Relaxed structures from a DFT study of Ti at the Σ13 (431)[-111] symmetric tilt grain boundary in fcc Cu

They can include metastable forms and reference structures, such as a clean host or a free molecule. Learned potentials proposed many of the starting structures, and made any amorphous part.

A periodic cell (Cu203Ti), relaxed in r2SCAN with the first 30 atoms held:
204
Lattice="8.2576 5.2632 0 -2.0644 10.5264 0 0 0 24.3957" pbc="T T T"
Cu -0.011 1.46 0
Cu 4.099 2.841 0
Cu 1.796 4.2 0
Cu 4.048 5.269 0
Cu 2.053 6.723 0
Cu -0.03 8.105 0
Cu 6.164 8.105 0
Cu 3.86 9.463 0
Cu -0.081 10.531 0
Cu 6.112 10.532 0
Cu 4.118 11.986 0
Cu 5.925 14.727 0
Cu 0.014 5.767 1.167
Cu 6.208 5.767 1.167
Cu 2.079 11.029 1.167
Cu 2.089 2.034 1.319
Cu 4.154 7.297 1.319
Cu 6.218 12.56 1.319
Cu -0.046 3.351 1.593
Cu 2.018 8.614 1.593
Cu 4.084 13.877 1.593
Cu -0.046 3.351 22.803
Cu 2.018 8.614 22.803
Cu 4.084 13.877 22.803
Cu 2.089 2.034 23.076
Cu 4.154 7.297 23.076
Cu 6.218 12.56 23.076
Cu 0.014 5.767 23.229
Cu 6.208 5.767 23.229
Cu 2.079 11.029 23.229
Cu 4.131 4.706 2.213
Cu 0.002 9.969 2.212
Cu 6.196 9.968 2.212
Cu 0.051 0.904 2.391
Cu 2.115 6.166 2.391
Cu 4.179 11.428 2.39
Cu 0.012 7.603 2.75
Cu 6.204 7.604 2.75
Cu 2.077 12.865 2.75
Cu 2.031 3.761 3.068
Cu 4.095 9.023 3.068
Cu 6.16 14.288 3.065
Cu 0.017 5.152 3.513
Cu 6.211 5.153 3.512
Cu 2.081 10.415 3.513
Cu 2.085 1.342 3.802
Cu 4.148 6.604 3.803
Cu 6.212 11.867 3.802
Cu 0 2.734 4.133
Cu 2.066 7.997 4.133
Cu 4.129 13.259 4.13
Cu 4.115 4.135 4.562
Cu -0.011 9.403 4.562
Cu 6.182 9.401 4.563
Cu 0.015 0.311 4.861
Cu 2.076 5.573 4.861
Cu 4.141 10.835 4.86
Cu 0.011 6.99 5.207
Cu 6.206 6.99 5.209
Cu 2.077 12.25 5.211
Cu 2.054 3.139 5.565
Cu 4.12 8.403 5.565
Cu 6.185 13.668 5.558
Cu -0.003 4.545 5.933
Cu 6.19 4.543 5.926
Cu 2.066 9.811 5.932
Cu 4.131 5.981 6.256
Cu 0.006 11.248 6.259
Cu 6.195 11.246 6.258
Cu 0.011 2.13 6.624
Cu 2.072 7.393 6.622
Cu 4.138 12.652 6.621
Cu 4.115 3.535 6.979
Cu -0.006 8.808 6.975
Cu 6.181 8.805 6.983
Cu 2.052 4.954 7.327
Cu 4.121 10.225 7.334
Cu 6.183 15.489 7.324
Cu 0.009 6.389 7.627
Cu 6.206 6.39 7.624
Cu 2.081 11.652 7.639
Cu 4.127 7.797 8.049
Cu 6.196 13.067 8.031
Cu 2.064 2.531 8.057
Cu -0.021 3.927 8.393
Cu 2.058 9.202 8.388
Cu 4.105 14.457 8.373
Cu 4.113 5.37 8.675
Cu -0.011 10.642 8.683
Cu 6.179 10.644 8.681
Cu 0.036 1.504 9.124
Cu 2.097 6.767 9.105
Cu 4.171 12.04 9.138
Cu 4.108 2.928 9.44
Cu -0.002 8.198 9.412
Cu 6.182 8.191 9.432
Cu 2.007 4.359 9.801
Cu 4.083 9.624 9.819
Cu 6.128 14.887 9.783
Cu 0.007 5.834 9.989
Cu 6.189 5.832 9.978
Cu 2.078 11.095 10.007
Cu 6.241 12.452 10.548
Cu 2.108 1.904 10.608
Cu 4.166 7.165 10.566
Cu -0.023 3.227 10.87
Cu 2.016 8.479 10.859
Cu 4.076 13.807 10.852
Cu 4.091 4.766 11.031
Cu -0.072 10.009 11.023
Cu 6.191 10.018 11.028
Cu 0.242 1.052 12.171
Cu 2.043 3.814 12.197
Cu 0.064 5.259 12.204
Cu 6.233 5.283 12.203
Cu 2.326 6.329 12.175
Cu 0.005 7.685 12.188
Cu 6.214 7.692 12.187
Cu 4.098 8.998 12.195
Cu 2.035 10.472 12.201
Ti 4.334 11.573 12.202
Cu 2.054 12.956 12.195
Cu 6.152 14.299 12.198
Cu 4.083 4.762 13.366
Cu -0.077 10.001 13.372
Cu 6.186 10.011 13.371
Cu -0.03 3.213 13.518
Cu 2.011 8.468 13.529
Cu 4.074 13.805 13.544
Cu 2.098 1.895 13.775
Cu 4.161 7.159 13.817
Cu 6.241 12.45 13.843
Cu -0.003 5.829 14.416
Cu 6.18 5.826 14.426
Cu 2.069 11.092 14.393
Cu 1.996 4.351 14.593
Cu 4.074 9.62 14.571
Cu 6.122 14.883 14.614
Cu 4.101 2.924 14.955
Cu -0.003 8.194 14.985
Cu 6.175 8.184 14.963
Cu 0.029 1.499 15.273
Cu 2.092 6.76 15.287
Cu 4.166 12.036 15.253
Cu 4.104 5.365 15.721
Cu -0.017 10.638 15.712
Cu 6.17 10.639 15.717
Cu -0.029 3.921 16.002
Cu 2.053 9.197 16.006
Cu 4.099 14.451 16.024
Cu 2.058 2.526 16.336
Cu 4.121 7.793 16.343
Cu 6.192 13.063 16.363
Cu 0.004 6.384 16.771
Cu 6.2 6.386 16.773
Cu 2.076 11.648 16.756
Cu 2.044 4.949 17.068
Cu 4.114 10.221 17.06
Cu 6.178 15.484 17.073
Cu 4.109 3.531 17.417
Cu -0.01 8.806 17.422
Cu 6.175 8.801 17.414
Cu 0.007 2.126 17.771
Cu 2.069 7.389 17.772
Cu 4.134 12.648 17.773
Cu 4.127 5.978 18.139
Cu 0.003 11.245 18.136
Cu 6.191 11.242 18.137
Cu -0.008 4.54 18.465
Cu 6.186 4.539 18.47
Cu 2.063 9.806 18.463
Cu 2.05 3.135 18.831
Cu 4.117 8.4 18.83
Cu 6.181 13.663 18.837
Cu 0.009 6.986 19.188
Cu 6.204 6.986 19.186
Cu 2.074 12.247 19.183
Cu 0.013 0.308 19.535
Cu 2.073 5.57 19.534
Cu 4.139 10.832 19.534
Cu 4.113 4.133 19.834
Cu -0.013 9.401 19.835
Cu 6.179 9.399 19.834
Cu -0.002 2.73 20.264
Cu 2.065 7.994 20.263
Cu 4.128 13.255 20.266
Cu 2.083 1.339 20.594
Cu 4.146 6.6 20.592
Cu 6.21 11.863 20.594
Cu 0.016 5.15 20.883
Cu 6.209 5.151 20.883
Cu 2.08 10.413 20.883
Cu 2.028 3.759 21.328
Cu 4.094 9.021 21.327
Cu 6.158 14.286 21.33
Cu 0.011 7.601 21.645
Cu 6.203 7.6 21.645
Cu 2.076 12.863 21.644
Cu 0.05 0.901 22.006
Cu 2.115 6.164 22.006
Cu 4.179 11.425 22.007
Cu 4.13 4.703 22.183
Cu 0.001 9.966 22.184
Cu 6.196 9.965 22.184

A periodic cell (Cu203Ti), relaxed in r2SCAN with the first 30 atoms held:
204
Lattice="8.2576 5.2632 0 -2.0644 10.5264 0 0 0 24.3957" pbc="T T T"
Cu -0.011 1.46 0
Cu 4.099 2.841 0
Cu 1.796 4.2 0
Cu 4.048 5.269 0
Cu 2.053 6.723 0
Cu -0.03 8.105 0
Cu 6.164 8.105 0
Cu 3.86 9.463 0
Cu -0.081 10.531 0
Cu 6.112 10.532 0
Cu 4.118 11.986 0
Cu 5.925 14.727 0
Cu 0.014 5.767 1.167
Cu 6.208 5.767 1.167
Cu 2.079 11.029 1.167
Cu 2.089 2.034 1.319
Cu 4.154 7.297 1.319
Cu 6.218 12.56 1.319
Cu -0.046 3.351 1.593
Cu 2.018 8.614 1.593
Cu 4.084 13.877 1.593
Cu -0.046 3.351 22.803
Cu 2.018 8.614 22.803
Cu 4.084 13.877 22.803
Cu 2.089 2.034 23.076
Cu 4.154 7.297 23.076
Cu 6.218 12.56 23.076
Cu 0.014 5.767 23.229
Cu 6.208 5.767 23.229
Cu 2.079 11.029 23.229
Cu 4.131 4.704 2.208
Cu 0.003 9.967 2.212
Cu 6.194 9.969 2.213
Cu 0.051 0.9 2.389
Cu 2.117 6.167 2.391
Cu 4.181 11.431 2.392
Cu 6.206 7.604 2.748
Cu 0.013 7.602 2.751
Cu 2.077 12.865 2.753
Cu 2.033 3.76 3.065
Cu 4.096 9.025 3.068
Cu 6.161 14.284 3.069
Cu 0.018 5.152 3.511
Cu 6.213 5.151 3.513
Cu 2.085 10.417 3.515
Cu 2.085 1.338 3.8
Cu 4.151 6.604 3.798
Cu 6.214 11.866 3.804
Cu 0.003 2.732 4.129
Cu 2.066 7.998 4.134
Cu 4.132 13.259 4.137
Cu 4.121 4.14 4.556
Cu -0.008 9.401 4.563
Cu 6.185 9.403 4.563
Cu 0.015 0.306 4.859
Cu 2.079 5.57 4.854
Cu 4.146 10.836 4.864
Cu 0.014 6.988 5.209
Cu 6.208 6.989 5.206
Cu 2.079 12.252 5.213
Cu 2.061 3.138 5.556
Cu 4.125 8.404 5.564
Cu 6.19 13.663 5.567
Cu 0.003 4.546 5.928
Cu 6.196 4.544 5.933
Cu 2.068 9.811 5.934
Cu 4.134 5.984 6.25
Cu 0.008 11.245 6.256
Cu 6.199 11.246 6.263
Cu 0.013 2.128 6.612
Cu 2.078 7.389 6.611
Cu 4.145 12.653 6.629
Cu 4.127 3.541 6.971
Cu -0.004 8.802 6.984
Cu 6.189 8.806 6.98
Cu 2.063 4.953 7.32
Cu 4.122 10.22 7.338
Cu 6.187 15.48 7.327
Cu 0.017 6.388 7.626
Cu 6.205 6.389 7.622
Cu 2.086 11.652 7.637
Cu 2.069 2.537 8.033
Cu 4.134 7.799 8.047
Cu 6.198 13.058 8.063
Cu -0.008 3.929 8.385
Cu 2.052 9.188 8.387
Cu 4.125 14.455 8.393
Cu 4.129 5.375 8.671
Cu -0.003 10.646 8.671
Cu 6.185 10.64 8.684
Cu 0.019 1.511 9.085
Cu 2.104 6.755 9.086
Cu 4.166 12.031 9.133
Cu 4.126 2.928 9.432
Cu -0.005 8.192 9.438
Cu 6.186 8.188 9.432
Cu 2.03 4.367 9.801
Cu 4.083 9.629 9.814
Cu 6.182 14.908 9.8
Cu 0.018 5.823 9.985
Cu 6.212 5.823 9.989
Cu 2.069 11.086 10.012
Cu 2.071 1.922 10.53
Cu 4.185 7.171 10.558
Cu 6.262 12.439 10.602
Cu 2.051 8.435 10.846
Cu -0.025 3.237 10.863
Cu 4.144 13.76 10.863
Cu 4.127 4.767 11.026
Cu 0.027 10.037 11.033
Cu 6.199 10.01 11.026
Cu 0.288 1.068 12.167
Cu 2.038 3.797 12.199
Cu 6.293 5.238 12.205
Cu 0.05 5.272 12.207
Cu 2.344 6.303 12.159
Cu 0.048 7.689 12.183
Cu 6.245 7.655 12.185
Cu 4.189 8.997 12.195
Cu 2.232 10.371 12.207
Cu 4.439 11.552 12.17
Ti 2.071 12.865 12.197
Cu 6.239 14.335 12.197
Cu 4.113 4.764 13.369
Cu 0.018 10.028 13.365
Cu 6.185 10.002 13.37
Cu -0.039 3.222 13.525
Cu 2.039 8.411 13.536
Cu 4.138 13.75 13.529
Cu 4.173 7.163 13.822
Cu 6.253 12.43 13.778
Cu 2.055 1.912 13.856
Cu -0.001 5.816 14.423
Cu 6.194 5.817 14.416
Cu 2.05 11.085 14.394
Cu 2.013 4.359 14.594
Cu 4.063 9.621 14.575
Cu 6.169 14.902 14.594
Cu 4.114 2.925 14.96
Cu -0.017 8.183 14.954
Cu 6.172 8.182 14.962
Cu 0.007 1.505 15.312
Cu 2.092 6.749 15.31
Cu 4.155 12.024 15.258
Cu 4.114 5.37 15.723
Cu -0.018 10.64 15.724
Cu 6.167 10.633 15.712
Cu -0.023 3.921 16.011
Cu 2.038 9.181 16.004
Cu 4.114 14.448 16.003
Cu 4.122 7.794 16.342
Cu 6.187 13.051 16.327
Cu 2.059 2.532 16.359
Cu 0.006 6.382 16.773
Cu 6.193 6.384 16.776
Cu 2.075 11.648 16.761
Cu 2.05 4.946 17.075
Cu 4.109 10.214 17.055
Cu 6.176 15.473 17.07
Cu 4.117 3.537 17.425
Cu -0.015 8.797 17.412
Cu 6.177 8.801 17.417
Cu 0.004 2.122 17.783
Cu 2.07 7.385 17.784
Cu 4.137 12.647 17.764
Cu 4.125 5.98 18.144
Cu 0 11.241 18.139
Cu 6.19 11.241 18.133
Cu -0.007 4.54 18.469
Cu 6.187 4.538 18.463
Cu 2.059 9.806 18.461
Cu 2.052 3.134 18.839
Cu 4.117 8.399 18.831
Cu 6.183 13.658 18.828
Cu 0.007 6.984 19.186
Cu 6.202 6.985 19.19
Cu 2.074 12.247 19.181
Cu 0.01 0.302 19.536
Cu 2.073 5.566 19.541
Cu 4.139 10.832 19.53
Cu 4.115 4.138 19.84
Cu -0.013 9.398 19.833
Cu 6.178 9.399 19.835
Cu -0.001 2.728 20.268
Cu 2.062 7.995 20.262
Cu 4.128 13.254 20.258
Cu 2.081 1.334 20.596
Cu 4.145 6.6 20.596
Cu 6.21 11.862 20.592
Cu 0.014 5.149 20.886
Cu 6.208 5.148 20.883
Cu 2.081 10.414 20.881
Cu 2.029 3.758 21.331
Cu 4.092 9.022 21.326
Cu 6.158 14.282 21.326
Cu 0.01 7.599 21.643
Cu 6.203 7.6 21.645
Cu 2.076 12.862 21.642
Cu 0.05 0.897 22.008
Cu 2.115 6.165 22.006
Cu 4.179 11.428 22.004
Cu 4.129 4.701 22.188
Cu 0.001 9.963 22.184
Cu 6.191 9.964 22.185

A periodic cell (Cu203Ti), relaxed in r2SCAN with the first 30 atoms held:
204
Lattice="8.2576 5.2632 0 -2.0644 10.5264 0 0 0 24.3957" pbc="T T T"
Cu -0.011 1.46 0
Cu 4.099 2.841 0
Cu 1.796 4.2 0
Cu 4.048 5.269 0
Cu 2.053 6.723 0
Cu -0.03 8.105 0
Cu 6.164 8.105 0
Cu 3.86 9.463 0
Cu -0.081 10.531 0
Cu 6.112 10.532 0
Cu 4.118 11.986 0
Cu 5.925 14.727 0
Cu 0.014 5.767 1.167
Cu 6.208 5.767 1.167
Cu 2.079 11.029 1.167
Cu 2.089 2.034 1.319
Cu 4.154 7.297 1.319
Cu 6.218 12.56 1.319
Cu -0.046 3.351 1.593
Cu 2.018 8.614 1.593
Cu 4.084 13.877 1.593
Cu -0.046 3.351 22.803
Cu 2.018 8.614 22.803
Cu 4.084 13.877 22.803
Cu 2.089 2.034 23.076
Cu 4.154 7.297 23.076
Cu 6.218 12.56 23.076
Cu 0.014 5.767 23.229
Cu 6.208 5.767 23.229
Cu 2.079 11.029 23.229
Cu 4.123 4.682 2.207
Cu -0.006 9.946 2.205
Cu 6.184 9.944 2.205
Cu 0.048 0.882 2.386
Cu 2.114 6.145 2.387
Cu 4.177 11.408 2.387
Cu 0.009 7.583 2.752
Cu 6.204 7.582 2.754
Cu 2.075 12.846 2.755
Cu 2.027 3.736 3.073
Cu 4.09 8.998 3.079
Cu 6.155 14.263 3.074
Cu 0.007 5.117 3.505
Cu 6.203 5.122 3.51
Cu 2.076 10.385 3.508
Cu 4.144 6.57 3.802
Cu 0.014 11.835 3.799
Cu 6.206 11.835 3.797
Cu -0.003 2.697 4.131
Cu 2.061 7.96 4.133
Cu 4.127 13.224 4.132
Cu 4.109 4.099 4.562
Cu -0.02 9.366 4.554
Cu 6.172 9.363 4.561
Cu 0.005 0.269 4.859
Cu 2.067 5.527 4.859
Cu 4.133 10.796 4.863
Cu 0.005 6.942 5.195
Cu 6.199 6.947 5.206
Cu 2.07 12.21 5.206
Cu 2.05 3.09 5.567
Cu 4.113 8.355 5.573
Cu 6.175 13.62 5.567
Cu -0.01 4.49 5.926
Cu 6.179 4.493 5.929
Cu 2.052 9.756 5.925
Cu 4.118 5.928 6.256
Cu -0.004 11.195 6.258
Cu 6.187 11.194 6.253
Cu 0.004 2.074 6.617
Cu 2.069 7.327 6.619
Cu 4.131 12.599 6.627
Cu 4.104 3.482 6.985
Cu -0.025 8.742 6.96
Cu 6.173 8.748 6.985
Cu 2.04 4.89 7.337
Cu 4.105 10.165 7.333
Cu 6.17 15.436 7.324
Cu 0.007 6.321 7.601
Cu 6.189 6.336 7.609
Cu 2.069 11.6 7.611
Cu 2.059 2.449 8.079
Cu 4.127 7.714 8.065
Cu 6.182 12.994 8.054
Cu -0.034 3.846 8.385
Cu 2.036 9.099 8.361
Cu 4.101 14.381 8.378
Cu 4.088 5.302 8.68
Cu -0.041 10.562 8.688
Cu 6.16 10.583 8.675
Cu 0.012 1.46 9.133
Cu 2.1 6.703 9.142
Cu 4.173 11.976 9.158
Cu -0.009 8.08 9.389
Cu 4.108 2.836 9.466
Cu 6.175 8.127 9.466
Cu 1.978 4.261 9.796
Cu 4.077 9.521 9.767
Cu 6.126 14.823 9.78
Cu -0.027 5.736 9.931
Cu 6.155 5.747 9.93
Cu 2.069 10.965 9.906
Cu 4.174 7.123 10.69
Cu 6.267 12.422 10.684
Ti 2.08 1.767 10.883
Cu -0.078 3.203 10.935
Cu 2.04 8.445 10.9
Cu 4.092 13.733 10.901
Cu 4.05 4.702 11.024
Cu -0.027 9.804 11.005
Cu 6.103 10.016 11.024
Cu 2.075 10.613 12.14
Cu 2.024 3.938 12.241
Cu -0.004 5.327 12.159
Cu 6.161 5.309 12.154
Cu 4.095 9.13 12.196
Cu 6.159 14.394 12.203
Cu 0.015 7.717 12.35
Cu 6.182 7.744 12.28
Cu 2.113 13.043 12.345
Cu 2.273 6.406 12.395
Cu 4.347 11.647 12.375
Cu 0.079 1.087 12.618
Cu -0.039 10.146 13.329
Cu 4.089 4.859 13.382
Cu 6.152 10.101 13.367
Cu 2.034 8.629 13.545
Cu -0.034 3.361 13.566
Cu 4.131 13.879 13.574
Cu 2.115 2.022 13.809
Cu 4.172 7.265 13.827
Cu 6.236 12.516 13.828
Cu 0.016 5.894 14.392
Cu 6.212 5.895 14.386
Cu 2.08 11.168 14.379
Cu 2.027 4.444 14.639
Cu 4.083 9.699 14.602
Cu 6.168 14.968 14.614
Cu 4.13 3.007 14.978
Cu -0.009 8.278 14.954
Cu 6.183 8.261 14.972
Cu 0.043 1.582 15.288
Cu 2.105 6.848 15.267
Cu 4.169 12.1 15.274
Cu 4.129 5.451 15.729
Cu 0.004 10.714 15.709
Cu 6.19 10.704 15.718
Cu -0.011 3.997 16.025
Cu 6.188 3.998 16.022
Cu 2.051 9.265 16.007
Cu 6.2 13.121 16.348
Cu 2.071 2.597 16.361
Cu 4.131 7.863 16.354
Cu 6.215 6.446 16.763
Cu 0.022 6.451 16.758
Cu 2.086 11.711 16.755
Cu 2.063 5.021 17.083
Cu 4.127 10.279 17.071
Cu 6.195 15.542 17.074
Cu 4.125 3.596 17.423
Cu -0.004 8.861 17.413
Cu 6.186 8.858 17.421
Cu 0.015 2.179 17.78
Cu 2.08 7.446 17.77
Cu 4.146 12.704 17.776
Cu 4.142 6.035 18.145
Cu 0.011 11.295 18.136
Cu 6.204 11.296 18.138
Cu 0.003 4.594 18.467
Cu 6.199 4.593 18.467
Cu 2.07 9.858 18.461
Cu 2.06 3.184 18.844
Cu 4.123 8.447 18.839
Cu 6.19 13.708 18.836
Cu 0.018 7.03 19.183
Cu 6.211 7.03 19.188
Cu 2.082 12.292 19.183
Cu 0.02 0.346 19.538
Cu 2.084 5.613 19.539
Cu 4.149 10.873 19.537
Cu 4.123 4.175 19.836
Cu -0.005 9.438 19.832
Cu 6.186 9.438 19.836
Cu 0.004 2.767 20.266
Cu 2.067 8.03 20.263
Cu 4.133 13.292 20.265
Cu 2.088 1.369 20.593
Cu 4.152 6.634 20.596
Cu 6.217 11.896 20.592
Cu 0.024 5.182 20.881
Cu 6.217 5.18 20.881
Cu 2.09 10.444 20.879
Cu 2.033 3.785 21.341
Cu 4.097 9.046 21.338
Cu 6.163 14.309 21.337
Cu 0.012 7.622 21.649
Cu 2.077 12.884 21.648
Cu 6.206 7.622 21.65
Cu 0.052 0.921 22.002
Cu 2.117 6.185 22.004
Cu 4.181 11.448 22.004
Cu 4.138 4.725 22.18
Cu 0.01 9.988 22.179
Cu 6.203 9.989 22.18

A periodic cell (Cu203Ti), relaxed in r2SCAN with the first 30 atoms held:
204
Lattice="8.2576 5.2632 0 -2.0644 10.5264 0 0 0 24.3957" pbc="T T T"
Cu -0.011 1.46 0
Cu 4.099 2.841 0
Cu 1.796 4.2 0
Cu 4.048 5.269 0
Cu 2.053 6.723 0
Cu -0.03 8.105 0
Cu 6.164 8.105 0
Cu 3.86 9.463 0
Cu -0.081 10.531 0
Cu 6.112 10.532 0
Cu 4.118 11.986 0
Cu 5.925 14.727 0
Cu 0.014 5.767 1.167
Cu 6.208 5.767 1.167
Cu 2.079 11.029 1.167
Cu 2.089 2.034 1.319
Cu 4.154 7.297 1.319
Cu 6.218 12.56 1.319
Cu -0.046 3.351 1.593
Cu 2.018 8.614 1.593
Cu 4.084 13.877 1.593
Cu -0.046 3.351 22.803
Cu 2.018 8.614 22.803
Cu 4.084 13.877 22.803
Cu 2.089 2.034 23.076
Cu 4.154 7.297 23.076
Cu 6.218 12.56 23.076
Cu 0.014 5.767 23.229
Cu 6.208 5.767 23.229
Cu 2.079 11.029 23.229
Cu 4.121 4.681 2.205
Cu -0.002 9.956 2.208
Cu 6.192 9.951 2.207
Cu 0.052 0.89 2.389
Cu 2.115 6.151 2.387
Cu 4.18 11.416 2.388
Cu 0.014 7.592 2.747
Cu 6.207 7.588 2.753
Cu 2.077 12.849 2.758
Cu 2.028 3.742 3.077
Cu 4.096 9.008 3.072
Cu 6.159 14.271 3.071
Cu 0.015 5.132 3.511
Cu 6.204 5.127 3.509
Cu 2.082 10.397 3.509
Cu 4.149 6.574 3.794
Cu 0.021 11.847 3.803
Cu 6.213 11.845 3.797
Cu 0.002 2.711 4.136
Cu 2.066 7.974 4.129
Cu 4.13 13.234 4.13
Cu 4.116 4.11 4.565
Cu -0.013 9.379 4.556
Cu 6.18 9.374 4.56
Cu 0.005 0.282 4.854
Cu 2.079 5.544 4.859
Cu 4.146 10.813 4.862
Cu 0.012 6.963 5.199
Cu 6.205 6.956 5.208
Cu 2.08 12.225 5.217
Cu 2.06 3.108 5.576
Cu 4.12 8.36 5.554
Cu 6.184 13.638 5.559
Cu -0.001 4.513 5.929
Cu 6.187 4.506 5.931
Cu 2.07 9.785 5.918
Cu 4.135 5.94 6.259
Cu -0.008 11.214 6.251
Cu 6.198 11.22 6.251
Cu 0.013 2.087 6.627
Cu 2.08 7.356 6.613
Cu 4.147 12.614 6.649
Cu 4.117 3.5 6.999
Cu -0.003 8.78 6.96
Cu 6.184 8.762 6.97
Cu 2.054 4.926 7.333
Cu 4.119 10.166 7.331
Cu 6.164 15.447 7.32
Cu 0.03 6.37 7.609
Cu 6.205 6.364 7.624
Cu 2.074 11.613 7.631
Cu 4.13 7.729 8.044
Cu 2.069 2.483 8.069
Cu 6.216 13.022 8.052
Cu -0.008 3.872 8.37
Cu 2.025 9.134 8.361
Cu 4.093 14.423 8.393
Cu 6.208 10.58 8.642
Cu 4.099 5.339 8.693
Cu -0.07 10.599 8.668
Cu 0.016 1.483 9.15
Cu 2.108 6.745 9.153
Ti 4.193 11.974 9.313
Cu -0.008 8.169 9.441
Cu 4.087 2.889 9.488
Cu 6.161 8.16 9.46
Cu 1.978 4.332 9.786
Cu 4.012 9.479 9.779
Cu 6.112 14.838 9.782
Cu -0.029 5.798 9.935
Cu 6.164 5.793 9.971
Cu 1.955 10.985 9.95
Cu 2.078 1.898 10.65
Cu 4.162 7.137 10.721
Cu 6.321 12.494 10.768
Cu -0.058 3.271 10.871
Cu 1.991 8.474 10.921
Cu 4.04 4.749 11.045
Cu -0.104 10.001 11.042
Cu 6.069 10.083 10.989
Cu 4.077 13.874 10.957
Cu 2.006 3.858 12.196
Cu -0.026 5.34 12.163
Cu 6.158 5.42 12.223
Cu 6.203 7.816 12.208
Cu 4.08 9.15 12.201
Cu 2.076 10.583 12.177
Cu 4.342 11.676 12.237
Cu 2.062 13.001 12.236
Cu 6.134 14.452 12.241
Cu 0.213 1.144 12.259
Cu 2.255 6.361 12.349
Cu 0.026 7.768 12.33
Cu 4.064 4.811 13.383
Cu -0.049 10.102 13.379
Cu 6.127 10.104 13.352
Cu -0.053 3.322 13.528
Cu 4.072 13.862 13.549
Cu 2.043 8.587 13.559
Cu 2.094 1.98 13.8
Cu 4.183 7.234 13.771
Cu 6.221 12.513 13.797
Cu -0.009 5.875 14.392
Cu 2.055 11.131 14.405
Cu 6.181 5.855 14.452
Cu 1.994 4.407 14.604
Cu 4.074 9.674 14.613
Cu 6.136 14.935 14.631
Cu 6.17 8.239 14.944
Cu 4.101 2.967 14.966
Cu -0.018 8.243 14.968
Cu 0.027 1.561 15.265
Cu 2.097 6.811 15.256
Cu 4.156 12.08 15.261
Cu 4.1 5.416 15.729
Cu -0.021 10.689 15.727
Cu 6.174 10.686 15.709
Cu -0.031 3.973 16.009
Cu 6.164 3.959 16.03
Cu 2.04 9.233 16.019
Cu 2.052 2.575 16.349
Cu 4.122 7.832 16.338
Cu 6.184 13.094 16.349
Cu 0.01 6.427 16.759
Cu 6.2 6.433 16.779
Cu 2.074 11.689 16.766
Cu 2.044 4.994 17.07
Cu 4.114 10.257 17.07
Cu 6.175 15.524 17.076
Cu 4.108 3.572 17.421
Cu -0.02 8.838 17.419
Cu 6.175 8.84 17.409
Cu 0.004 2.163 17.774
Cu 2.07 7.421 17.767
Cu 4.133 12.682 17.778
Cu 4.127 6.014 18.144
Cu 0 11.28 18.142
Cu 6.194 11.277 18.134
Cu -0.007 4.576 18.464
Cu 6.185 4.574 18.471
Cu 2.058 9.837 18.466
Cu 2.05 3.167 18.837
Cu 4.116 8.428 18.832
Cu 6.178 13.692 18.834
Cu 0.009 7.013 19.182
Cu 6.202 7.016 19.189
Cu 2.073 12.276 19.189
Cu 0.011 0.334 19.538
Cu 2.075 5.595 19.535
Cu 4.14 10.857 19.537
Cu 4.114 4.16 19.837
Cu -0.015 9.424 19.834
Cu 6.18 9.424 19.831
Cu -0.002 2.753 20.264
Cu 2.063 8.015 20.26
Cu 4.126 13.278 20.266
Cu 2.082 1.357 20.596
Cu 4.146 6.621 20.597
Cu 6.211 11.883 20.591
Cu 0.019 5.17 20.882
Cu 6.211 5.17 20.883
Cu 2.082 10.43 20.881
Cu 2.029 3.774 21.334
Cu 4.094 9.037 21.333
Cu 6.159 14.3 21.332
Cu 0.009 7.613 21.645
Cu 6.204 7.613 21.647
Cu 2.074 12.876 21.65
Cu 0.05 0.913 22.005
Cu 2.114 6.178 22.003
Cu 4.179 11.439 22.005
Cu 4.133 4.716 22.183
Cu 0.005 9.978 22.182
Cu 6.199 9.979 22.18
